Relaxed structures from a DFT study of Al on Rh's site at the 1/2⟨110⟩ 60° dislocation in Rh (Fm-3m)

They can include metastable forms and reference structures, such as a clean host or a free molecule. Learned potentials proposed many of the starting structures, and made any amorphous part.

The defect in the dipole's cell (AlRh629), relaxed in PBEsol with the first 420 atoms held:
630
Lattice="40.6923 0 -0.6684 1.2043 26.2167 0.6924 0 0 8.0214" pbc="T T T"
Rh 19.523 1.009 -0.283
Rh 24.29 0.858 -0.246
Rh 25.884 3.016 -0.175
Rh 21.156 3.115 -0.21
Rh 22.783 5.244 -0.15
Rh 38.204 7.618 -0.202
Rh 30.61 3.037 -0.112
Rh 35.337 3.162 -0.056
Rh 27.461 5.187 -0.125
Rh 32.133 5.243 -0.098
Rh 36.815 5.379 -0.078
Rh 24.398 7.395 -0.107
Rh 29.011 7.377 -0.102
Rh 19.806 7.525 -0.113
Rh 33.62 7.463 -0.122
Rh 25.966 9.565 -0.075
Rh 21.406 9.667 -0.066
Rh 40.088 3.338 0.003
Rh 22.964 11.813 -0.026
Rh 23.121 18.385 0.141
Rh 2.021 7.829 0.24
Rh 22.22 22.829 0.285
Rh 23.88 24.935 0.37
Rh 0.868 5.543 0.703
Rh 2.701 1.299 0.774
Rh 7.524 1.367 0.937
Rh 4.237 3.482 0.891
Rh 17.13 1.117 1.041
Rh 12.33 1.321 1.006
Rh 9.119 3.534 1.036
Rh 40.47 7.722 1.049
Rh 21.91 0.917 1.071
Rh 23.523 3.05 1.142
Rh 18.78 3.206 1.115
Rh 13.991 3.427 1.091
Rh 5.761 5.64 1.101
Rh 28.246 3.013 1.191
Rh 25.124 5.201 1.198
Rh 29.797 5.202 1.227
Rh 20.435 5.313 1.179
Rh 34.471 5.305 1.249
Rh 15.682 5.508 1.171
Rh 10.679 5.668 1.161
Rh 22.096 7.448 1.227
Rh 26.704 7.371 1.234
Rh 31.317 7.41 1.23
Rh 35.918 7.533 1.186
Rh 17.535 7.624 1.223
Rh 13.092 7.872 1.235
Rh 32.972 3.09 1.255
Rh 37.709 3.246 1.306
Rh 39.172 5.462 1.281
Rh 8.712 7.89 1.279
Rh 23.683 9.601 1.267
Rh 19.139 9.757 1.275
Rh 14.644 9.988 1.295
Rh 10.167 10.113 1.344
Rh 25.233 11.763 1.299
Rh 20.701 11.896 1.32
Rh 16.198 12.118 1.341
Rh 4.257 7.856 1.431
Rh 5.706 10.07 1.444
Rh 7.198 12.293 1.428
Rh 11.697 12.292 1.371
Rh 22.263 14.033 1.359
Rh 17.765 14.255 1.383
Rh 13.247 14.443 1.402
Rh 8.709 14.504 1.432
Rh 19.325 16.389 1.43
Rh 14.805 16.59 1.442
Rh 2.382 25.305 1.436
Rh 2.685 12.212 1.54
Rh 4.172 14.444 1.496
Rh 5.676 16.668 1.478
Rh 10.244 16.691 1.451
Rh 20.916 18.511 1.486
Rh 16.405 18.732 1.489
Rh 7.199 18.879 1.478
Rh 11.812 18.861 1.483
Rh 22.987 20.644 1.546
Rh 18.137 20.854 1.539
Rh 4.077 21.012 1.474
Rh 13.427 21.012 1.526
Rh 8.749 21.069 1.501
Rh 5.6 23.218 1.488
Rh 7.151 25.407 1.544
Rh 1.209 9.975 1.613
Rh 19.818 22.943 1.608
Rh 15.054 23.141 1.586
Rh 10.326 23.24 1.551
Rh 11.919 25.398 1.622
Rh 21.478 25.03 1.687
Rh 16.687 25.248 1.658
Rh 0.304 1.219 2.051
Rh 1.797 3.434 2.077
Rh 5.11 1.342 2.204
Rh 9.931 1.367 2.315
Rh 6.673 3.512 2.323
Rh 3.327 5.594 2.303
Rh 24.29 0.858 2.428
Rh 19.523 1.009 2.391
Rh 14.732 1.227 2.363
Rh 16.392 3.313 2.441
Rh 11.568 3.517 2.406
Rh 25.884 3.016 2.499
Rh 21.156 3.115 2.464
Rh 22.783 5.244 2.524
Rh 27.461 5.187 2.549
Rh 18.073 5.403 2.511
Rh 13.223 5.612 2.504
Rh 8.193 5.663 2.482
Rh 38.204 7.618 2.472
Rh 30.61 3.037 2.562
Rh 35.337 3.162 2.617
Rh 32.133 5.243 2.576
Rh 36.815 5.379 2.596
Rh 24.398 7.395 2.567
Rh 29.011 7.377 2.572
Rh 19.806 7.525 2.561
Rh 33.62 7.463 2.552
Rh 15.296 7.746 2.563
Rh 10.905 7.923 2.589
Rh 25.966 9.565 2.599
Rh 21.406 9.667 2.608
Rh 16.886 9.868 2.619
Rh 22.964 11.813 2.648
Rh 40.088 3.338 2.677
Rh 6.492 7.859 2.666
Rh 7.936 10.096 2.723
Rh 12.404 10.082 2.652
Rh 18.446 12.002 2.666
Rh 13.949 12.223 2.691
Rh 9.446 12.31 2.731
Rh 20.013 14.139 2.709
Rh 15.511 14.36 2.73
Rh 4.946 12.263 2.812
Rh 6.442 14.485 2.795
Rh 10.978 14.492 2.751
Rh 21.568 16.268 2.755
Rh 17.072 16.499 2.775
Rh 7.96 16.694 2.798
Rh 12.528 16.655 2.783
Rh 23.121 18.385 2.815
Rh 18.676 18.633 2.826
Rh 4.893 18.845 2.82
Rh 14.114 18.809 2.823
Rh 9.506 18.885 2.816
Rh 6.413 21.054 2.822
Rh 3.238 23.165 2.794
Rh 4.764 25.371 2.82
Rh 2.021 7.829 2.913
Rh 3.464 10.04 2.855
Rh 20.527 20.749 2.879
Rh 15.775 20.943 2.871
Rh 11.086 21.055 2.852
Rh 17.43 23.051 2.935
Rh 7.963 23.243 2.859
Rh 12.687 23.206 2.908
Rh 9.538 25.418 2.928
Rh 22.22 22.829 2.959
Rh 23.88 24.935 3.044
Rh 19.08 25.14 3.009
Rh 14.3 25.339 2.979
Rh 2.701 1.299 3.447
Rh 0.868 5.543 3.376
Rh 7.524 1.367 3.611
Rh 4.237 3.482 3.565
Rh 21.91 0.917 3.744
Rh 17.13 1.117 3.714
Rh 12.33 1.321 3.679
Rh 9.119 3.534 3.71
Rh 40.47 7.722 3.722
Rh 23.523 3.05 3.816
Rh 18.78 3.206 3.788
Rh 13.991 3.427 3.765
Rh 15.682 5.508 3.845
Rh 5.761 5.64 3.775
Rh 10.679 5.668 3.835
Rh 28.247 3.013 3.864
Rh 32.972 3.09 3.929
Rh 25.124 5.201 3.871
Rh 29.797 5.202 3.901
Rh 20.435 5.313 3.852
Rh 34.471 5.305 3.923
Rh 22.096 7.448 3.901
Rh 26.704 7.371 3.908
Rh 31.317 7.41 3.904
Rh 35.918 7.533 3.86
Rh 17.535 7.624 3.897
Rh 13.092 7.872 3.909
Rh 23.683 9.601 3.941
Rh 19.139 9.757 3.949
Rh 37.709 3.246 3.98
Rh 39.172 5.462 3.955
Rh 8.712 7.89 3.953
Rh 14.644 9.988 3.969
Rh 10.167 10.113 4.018
Rh 25.233 11.763 3.972
Rh 20.7 11.896 3.994
Rh 16.198 12.118 4.015
Rh 11.697 12.292 4.044
Rh 22.263 14.033 4.033
Rh 4.257 7.856 4.105
Rh 5.706 10.07 4.117
Rh 7.198 12.293 4.102
Rh 17.765 14.255 4.057
Rh 13.247 14.443 4.076
Rh 8.709 14.504 4.106
Rh 19.325 16.389 4.104
Rh 14.805 16.59 4.116
Rh 10.244 16.691 4.125
Rh 4.077 21.012 4.148
Rh 2.382 25.305 4.11
Rh 2.685 12.212 4.213
Rh 4.172 14.444 4.17
Rh 5.676 16.668 4.152
Rh 20.916 18.511 4.16
Rh 16.405 18.732 4.162
Rh 7.199 18.879 4.152
Rh 11.812 18.861 4.156
Rh 22.987 20.644 4.22
Rh 18.137 20.854 4.213
Rh 13.427 21.012 4.2
Rh 8.749 21.069 4.175
Rh 5.6 23.218 4.161
Rh 10.326 23.24 4.225
Rh 7.151 25.407 4.217
Rh 1.209 9.975 4.286
Rh 19.818 22.943 4.282
Rh 15.054 23.141 4.26
Rh 16.687 25.248 4.332
Rh 11.919 25.398 4.295
Rh 21.478 25.03 4.36
Rh 0.304 1.219 4.725
Rh 1.797 3.434 4.751
Rh 5.11 1.342 4.877
Rh 14.732 1.227 5.036
Rh 9.931 1.367 4.989
Rh 6.672 3.512 4.996
Rh 3.327 5.594 4.977
Rh 24.29 0.858 5.102
Rh 19.523 1.009 5.065
Rh 21.156 3.115 5.138
Rh 16.392 3.313 5.115
Rh 11.568 3.517 5.079
Rh 38.204 7.618 5.146
Rh 25.884 3.016 5.173
Rh 30.61 3.037 5.236
Rh 22.783 5.244 5.198
Rh 27.461 5.187 5.223
Rh 32.133 5.243 5.25
Rh 18.073 5.403 5.184
Rh 13.223 5.612 5.177
Rh 8.193 5.663 5.156
Rh 24.398 7.395 5.241
Rh 29.011 7.377 5.246
Rh 19.806 7.525 5.234
Rh 33.62 7.463 5.226
Rh 15.296 7.746 5.237
Rh 35.337 3.162 5.291
Rh 40.088 3.338 5.35
Rh 36.815 5.379 5.27
Rh 6.492 7.859 5.34
Rh 10.905 7.923 5.263
Rh 25.966 9.565 5.272
Rh 21.406 9.667 5.282
Rh 16.886 9.868 5.293
Rh 12.404 10.082 5.325
Rh 22.964 11.813 5.321
Rh 18.446 12.002 5.34
Rh 7.936 10.096 5.397
Rh 13.949 12.223 5.365
Rh 9.446 12.31 5.404
Rh 20.013 14.139 5.382
Rh 15.511 14.36 5.403
Rh 10.978 14.492 5.425
Rh 21.568 16.268 5.429
Rh 17.072 16.499 5.448
Rh 3.464 10.04 5.529
Rh 4.946 12.263 5.486
Rh 6.442 14.485 5.469
Rh 7.96 16.694 5.472
Rh 12.528 16.655 5.456
Rh 23.121 18.385 5.488
Rh 18.676 18.633 5.5
Rh 4.893 18.845 5.494
Rh 14.114 18.809 5.497
Rh 9.506 18.885 5.49
Rh 15.775 20.943 5.544
Rh 6.413 21.054 5.496
Rh 11.086 21.055 5.526
Rh 3.238 23.165 5.468
Rh 7.963 23.243 5.533
Rh 4.764 25.371 5.494
Rh 2.021 7.829 5.587
Rh 20.527 20.749 5.552
Rh 22.22 22.829 5.633
Rh 17.43 23.051 5.608
Rh 12.687 23.206 5.582
Rh 9.538 25.418 5.602
Rh 23.88 24.935 5.718
Rh 19.08 25.14 5.682
Rh 14.3 25.339 5.653
Rh 0.868 5.543 6.05
Rh 2.701 1.299 6.121
Rh 4.237 3.482 6.239
Rh 7.524 1.367 6.284
Rh 21.91 0.917 6.418
Rh 17.13 1.117 6.388
Rh 12.33 1.321 6.353
Rh 13.991 3.427 6.438
Rh 9.119 3.534 6.383
Rh 5.761 5.64 6.449
Rh 40.47 7.722 6.396
Rh 23.523 3.05 6.489
Rh 28.247 3.013 6.538
Rh 18.78 3.206 6.462
Rh 25.124 5.201 6.545
Rh 20.435 5.313 6.526
Rh 15.682 5.508 6.518
Rh 10.679 5.668 6.509
Rh 35.918 7.533 6.533
Rh 32.972 3.09 6.603
Rh 29.797 5.202 6.575
Rh 34.471 5.305 6.596
Rh 39.172 5.462 6.629
Rh 22.096 7.448 6.574
Rh 26.704 7.371 6.581
Rh 31.317 7.41 6.577
Rh 17.535 7.624 6.571
Rh 8.712 7.89 6.627
Rh 13.092 7.872 6.583
Rh 23.683 9.601 6.614
Rh 19.139 9.757 6.622
Rh 14.644 9.988 6.643
Rh 25.233 11.763 6.646
Rh 37.709 3.246 6.654
Rh 10.167 10.113 6.691
Rh 20.701 11.896 6.667
Rh 16.198 12.118 6.689
Rh 11.697 12.292 6.718
Rh 22.263 14.033 6.706
Rh 17.765 14.255 6.731
Rh 4.257 7.856 6.778
Rh 5.706 10.071 6.791
Rh 7.198 12.293 6.775
Rh 4.172 14.444 6.843
Rh 13.247 14.443 6.75
Rh 8.709 14.504 6.78
Rh 19.325 16.389 6.778
Rh 14.805 16.59 6.79
Rh 5.676 16.668 6.826
Rh 10.244 16.691 6.799
Rh 20.916 18.511 6.834
Rh 16.405 18.732 6.836
Rh 7.199 18.879 6.826
Rh 11.812 18.861 6.83
Rh 4.077 21.012 6.821
Rh 8.749 21.069 6.848
Rh 5.6 23.218 6.835
Rh 2.382 25.305 6.784
Rh 2.685 12.212 6.887
Rh 22.987 20.644 6.893
Rh 18.137 20.854 6.886
Rh 13.427 21.012 6.874
Rh 15.054 23.141 6.934
Rh 10.326 23.24 6.898
Rh 7.151 25.407 6.891
Rh 1.209 9.975 6.96
Rh 19.818 22.943 6.956
Rh 21.478 25.03 7.035
Rh 16.687 25.248 7.006
Rh 11.919 25.398 6.969
Rh 0.304 1.219 7.398
Rh 1.797 3.434 7.424
Rh 5.11 1.342 7.551
Rh 14.732 1.227 7.71
Rh 9.931 1.367 7.662
Rh 6.672 3.512 7.67
Rh 3.327 5.594 7.651
Rh 16.392 3.313 7.788
Rh 11.568 3.517 7.753
Rh 8.193 5.663 7.829
Rh 18.073 5.403 7.858
Rh 13.223 5.612 7.851
Rh 15.296 7.746 7.911
Rh 10.905 7.924 7.936
Rh 6.492 7.859 8.014
Rh 16.886 9.868 7.967
Rh 12.404 10.082 7.999
Rh 18.446 12.002 8.014
Rh 13.949 12.223 8.038
Rh 7.936 10.096 8.07
Rh 9.446 12.31 8.078
Rh 20.013 14.139 8.057
Rh 15.511 14.36 8.078
Rh 6.442 14.485 8.143
Rh 10.978 14.492 8.1
Rh 21.568 16.268 8.102
Rh 17.072 16.499 8.123
Rh 7.96 16.694 8.146
Rh 12.528 16.655 8.131
Rh 3.238 23.165 8.142
Rh 3.464 10.04 8.202
Rh 4.946 12.263 8.16
Rh 18.676 18.633 8.174
Rh 4.893 18.845 8.168
Rh 14.114 18.809 8.171
Rh 9.506 18.885 8.164
Rh 20.527 20.749 8.227
Rh 15.775 20.943 8.219
Rh 6.413 21.054 8.171
Rh 11.086 21.055 8.2
Rh 7.963 23.243 8.207
Rh 4.764 25.371 8.168
Rh 17.43 23.051 8.283
Rh 12.687 23.206 8.256
Rh 14.3 25.339 8.327
Rh 9.538 25.418 8.276
Rh 19.08 25.14 8.357
Rh 39.64 9.878 -0.299
Rh 29.057 0.851 -0.174
Rh 35.098 9.699 -0.166
Rh 36.581 11.945 -0.226
Rh 33.826 0.947 -0.066
Rh 30.534 9.589 -0.098
Rh 27.504 11.755 -0.051
Rh 32.04 11.813 -0.111
Rh 33.529 14.049 -0.146
Rh 38.596 1.12 0.004
Rh 24.516 13.965 0.009
Rh 29.019 13.97 -0.04
Rh 26.049 16.144 0.043
Rh 30.519 16.201 -0.041
Rh 31.997 18.435 0.02
Rh 27.502 18.368 0.114
Rh 25.528 20.59 0.221
Rh 30.441 20.623 0.277
Rh 27.087 22.724 0.343
Rh 28.681 24.892 0.435
Rh 31.962 22.784 0.463
Rh 35.331 20.685 0.645
Rh 33.505 24.953 0.589
Rh 36.812 22.916 0.694
Rh 38.29 25.122 0.694
Rh 40.083 20.876 0.776
Rh 41.564 23.093 0.76
Rh 40.326 14.306 0.942
Rh 38.705 18.637 0.907
Rh 38.846 12.043 1.033
Rh 37.267 16.376 1.009
Rh 26.671 0.839 1.119
Rh 37.373 9.779 1.113
Rh 35.795 14.116 1.104
Rh 31.445 0.885 1.222
Rh 32.818 9.635 1.212
Rh 34.31 11.875 1.177
Rh 32.759 16.228 1.226
Al 34.196 18.448 1.167
Rh 36.208 1.03 1.307
Rh 28.252 9.565 1.254
Rh 29.773 11.779 1.263
Rh 26.769 13.948 1.327
Rh 31.266 13.991 1.253
Rh 28.283 16.166 1.344
Rh 23.81 16.175 1.403
Rh 29.73 18.403 1.41
Rh 1.113 16.556 1.546
Rh 25.309 18.334 1.47
Rh 2.591 18.793 1.494
Rh 28.014 20.595 1.577
Rh 24.64 22.74 1.646
Rh 32.846 20.64 1.703
Rh 29.531 22.75 1.724
Rh 26.277 24.89 1.735
Rh 31.096 24.918 1.834
Rh 34.396 22.803 1.947
Rh 35.896 25.029 1.989
Rh 37.72 20.79 2.086
Rh 39.191 23.006 2.068
Rh 40.688 25.221 2.066
Rh 40.989 18.723 2.19
Rh 41.112 12.136 2.287
Rh 39.531 16.475 2.272
Rh 36.404 18.535 2.286
Rh 39.64 9.877 2.375
Rh 36.581 11.945 2.446
Rh 38.059 14.212 2.356
Rh 35.009 16.262 2.449
Rh 29.056 0.851 2.5
Rh 35.098 9.699 2.507
Rh 33.53 14.047 2.526
Rh 33.826 0.947 2.607
Rh 30.534 9.587 2.576
Rh 27.503 11.753 2.622
Rh 32.039 11.81 2.565
Rh 29.017 13.969 2.636
Rh 30.512 16.19 2.628
Rh 38.598 1.123 2.678
Rh 24.516 13.965 2.683
Rh 26.049 16.144 2.717
Rh 31.94 18.411 2.699
Rh 3.394 16.621 2.842
Rh 27.502 18.368 2.788
Rh 1.739 20.952 2.797
Rh 1.902 14.385 2.884
Rh 25.527 20.59 2.895
Rh 30.43 20.62 2.951
Rh 27.086 22.724 3.016
Rh 31.96 22.779 3.143
Rh 28.681 24.892 3.109
Rh 35.324 20.703 3.317
Rh 33.505 24.953 3.262
Rh 40.083 20.879 3.448
Rh 36.804 22.911 3.366
Rh 41.564 23.093 3.433
Rh 38.297 25.128 3.368
Rh 40.327 14.305 3.615
Rh 38.701 18.638 3.572
Rh 38.848 12.04 3.706
Rh 37.262 16.382 3.68
Rh 26.671 0.84 3.793
Rh 37.373 9.782 3.788
Rh 35.797 14.105 3.786
Rh 34.188 18.416 3.821
Rh 31.445 0.883 3.896
Rh 28.251 9.563 3.928
Rh 32.817 9.634 3.886
Rh 29.769 11.773 3.937
Rh 34.307 11.867 3.851
Rh 31.27 13.995 3.927
Rh 32.755 16.22 3.894
Rh 36.208 1.031 3.981
Rh 26.768 13.947 4.001
Rh 28.281 16.163 4.018
Rh 23.811 16.175 4.077
Rh 25.312 18.334 4.146
Rh 29.715 18.407 4.092
Rh 1.115 16.556 4.219
Rh 2.591 18.792 4.169
Rh 28 20.598 4.252
Rh 24.639 22.74 4.32
Rh 32.857 20.657 4.388
Rh 29.525 22.748 4.398
Rh 26.277 24.89 4.409
Rh 31.094 24.912 4.505
Rh 34.399 22.812 4.624
Rh 39.19 23.007 4.74
Rh 35.899 25.03 4.663
Rh 40.689 25.222 4.74
Rh 37.725 20.789 4.76
Rh 39.534 16.47 4.941
Rh 40.975 18.723 4.862
Rh 39.641 9.876 5.049
Rh 41.112 12.136 4.962
Rh 38.065 14.21 5.026
Rh 36.435 18.529 4.993
Rh 36.578 11.956 5.12
Rh 35.007 16.285 5.128
Rh 29.058 0.849 5.173
Rh 30.534 9.588 5.25
Rh 35.098 9.698 5.181
Rh 32.039 11.814 5.238
Rh 33.53 14.046 5.202
Rh 33.827 0.948 5.281
Rh 27.503 11.753 5.296
Rh 29.019 13.968 5.309
Rh 30.516 16.196 5.304
Rh 31.966 18.418 5.346
Rh 38.598 1.123 5.352
Rh 24.516 13.965 5.357
Rh 26.05 16.145 5.392
Rh 3.394 16.621 5.516
Rh 27.513 18.366 5.466
Rh 1.738 20.951 5.47
Rh 1.903 14.384 5.558
Rh 25.523 20.591 5.569
Rh 30.432 20.618 5.624
Rh 27.084 22.724 5.691
Rh 31.959 22.775 5.813
Rh 28.681 24.892 5.783
Rh 33.502 24.955 5.936
Rh 35.336 20.71 5.989
Rh 36.809 22.913 6.042
Rh 38.297 25.128 6.041
Rh 40.088 20.879 6.123
Rh 41.564 23.093 6.107
Rh 38.709 18.637 6.244
Rh 40.327 14.306 6.291
Rh 37.269 16.37 6.347
Rh 38.847 12.042 6.38
Rh 35.798 14.108 6.448
Rh 26.671 0.839 6.466
Rh 37.373 9.781 6.459
Rh 34.309 11.87 6.526
Rh 34.205 18.429 6.531
Rh 31.445 0.884 6.57
Rh 28.251 9.563 6.602
Rh 32.817 9.634 6.559
Rh 29.77 11.774 6.61
Rh 31.271 14.001 6.603
Rh 32.759 16.231 6.575
Rh 36.209 1.031 6.655
Rh 26.768 13.948 6.676
Rh 28.282 16.162 6.693
Rh 23.81 16.175 6.751
Rh 25.309 18.334 6.818
Rh 29.726 18.405 6.764
Rh 2.587 18.792 6.84
Rh 1.115 16.555 6.893
Rh 28.008 20.598 6.926
Rh 24.639 22.74 6.994
Rh 32.872 20.665 7.059
Rh 29.53 22.749 7.072
Rh 26.277 24.89 7.083
Rh 31.093 24.917 7.18
Rh 34.403 22.815 7.303
Rh 35.897 25.03 7.336
Rh 37.725 20.79 7.436
Rh 39.193 23.008 7.414
Rh 40.689 25.222 7.414
Rh 40.989 18.723 7.538
Rh 41.112 12.137 7.635
Rh 39.532 16.475 7.617
Rh 38.06 14.21 7.702
Rh 36.472 18.514 7.652
Rh 35.013 16.283 7.805
Rh 1.738 20.952 8.145
Rh 1.902 14.384 8.231
Rh 3.393 16.621 8.189
